Relaxed surfaces of Zn2TeSe (I-42d)

Miller indices refer to the conventional cell with roughly a = 5.9 Å, c = 11.8 Å. A slab's termination, or an adsorbate's site, needn't be the most stable one. Unless it was free, the lattice is the bulk crystal's, which may come from another functional.

A (110) slab (6 Se, 6 Te and 12 Zn atoms), relaxed in r2SCAN:
24
Lattice="7.2106 0 0 -2.4012 6.799 0 0 0 24.8689" pbc="T T F"
Te 2.438 3.355 6.975
Se 0.013 0.015 7.128
Zn 2.752 5.795 7.711
Zn 0.212 2.312 7.795
Zn -1.328 5.929 9.135
Zn 3.558 2.695 9.261
Se 5.933 3.456 9.313
Te 3.522 0.055 9.386
Zn -0.016 2.683 11.319
Se 2.343 3.448 11.324
Te 7.148 0.04 11.376
Zn 2.279 5.916 11.57
Zn 3.48 2.516 13.299
Se 3.543 0.048 13.545
Te 5.947 3.44 13.493
Zn -1.216 6.082 13.549
Te 2.321 3.455 15.483
Se 7.133 0.057 15.556
Zn 2.357 6.095 15.608
Zn -0.127 2.529 15.734
Zn -0.988 5.711 17.074
Zn 3.953 2.396 17.158
Se -1.188 3.414 17.741
Te 1.237 6.754 17.894

A (102) slab (10 Se, 10 Te and 20 Zn atoms), relaxed in r2SCAN:
40
Lattice="5.8889 0 0 0 16.6532 0 0 0 22.7853" pbc="T T F"
Te 0.035 0.001 6.954
Te 5.872 12.43 6.953
Se 0.06 4.225 7.183
Se 0.002 8.329 7.179
Zn 4.79 2.201 7.667
Zn 4.633 14.564 7.719
Zn 4.852 6.258 7.762
Zn 4.695 10.299 7.812
Zn 1.447 12.472 9.141
Zn 1.333 8.426 9.219
Zn 1.338 16.551 9.242
Te 2.83 2.08 9.322
Zn 1.221 4.176 9.331
Te 2.829 6.262 9.349
Se 2.821 10.408 9.322
Se 2.821 14.551 9.299
Te 5.806 12.483 11.321
Zn 4.313 14.664 11.275
Se 5.81 16.65 11.321
Zn 4.454 2.08 11.393
Zn 4.165 10.407 11.393
Se 5.81 4.164 11.465
Zn 4.313 6.149 11.51
Te 5.806 8.33 11.465
Te 2.829 14.552 13.436
Te 2.83 2.08 13.464
Zn 1.338 4.263 13.543
Se 2.821 6.262 13.486
Se 2.821 10.406 13.464
Zn 1.221 16.637 13.455
Zn 1.447 8.341 13.644
Zn 1.333 12.387 13.567
Zn 4.695 10.514 14.974
Zn 4.852 14.555 15.023
Zn 4.79 1.959 15.119
Zn 4.633 6.25 15.066
Se 0.002 12.484 15.606
Se 0.06 16.589 15.602
Te 0.035 4.159 15.832
Te 5.872 8.384 15.832

A (001) slab (6 Se, 6 Te and 12 Zn atoms), relaxed in r2SCAN:
24
Lattice="5.8889 0 0 0 5.8889 0 0 0 31.9202" pbc="T T F"
Zn 1.592 1.466 8.402
Te 5.706 3.126 8.424
Se 3.117 5.712 8.629
Zn 4.439 1.374 10.054
Zn 1.461 4.509 10.055
Se 0.015 0.013 11.529
Te 2.935 2.933 11.565
Zn 1.334 1.454 13.032
Zn 4.557 4.441 13.002
Se 5.884 2.949 14.477
Te 2.948 5.885 14.502
Zn 4.417 1.625 15.96
Zn 1.472 4.263 15.96
Se 2.949 2.949 17.443
Te 5.885 5.885 17.418
Zn 1.611 1.454 18.888
Zn 4.277 4.441 18.919
Se 2.929 0.013 20.392
Te 0.009 2.933 20.355
Zn 4.395 1.374 21.866
Zn 1.484 4.509 21.866
Se 5.717 5.712 23.292
Zn 1.353 1.466 23.518
Te 3.128 3.126 23.497
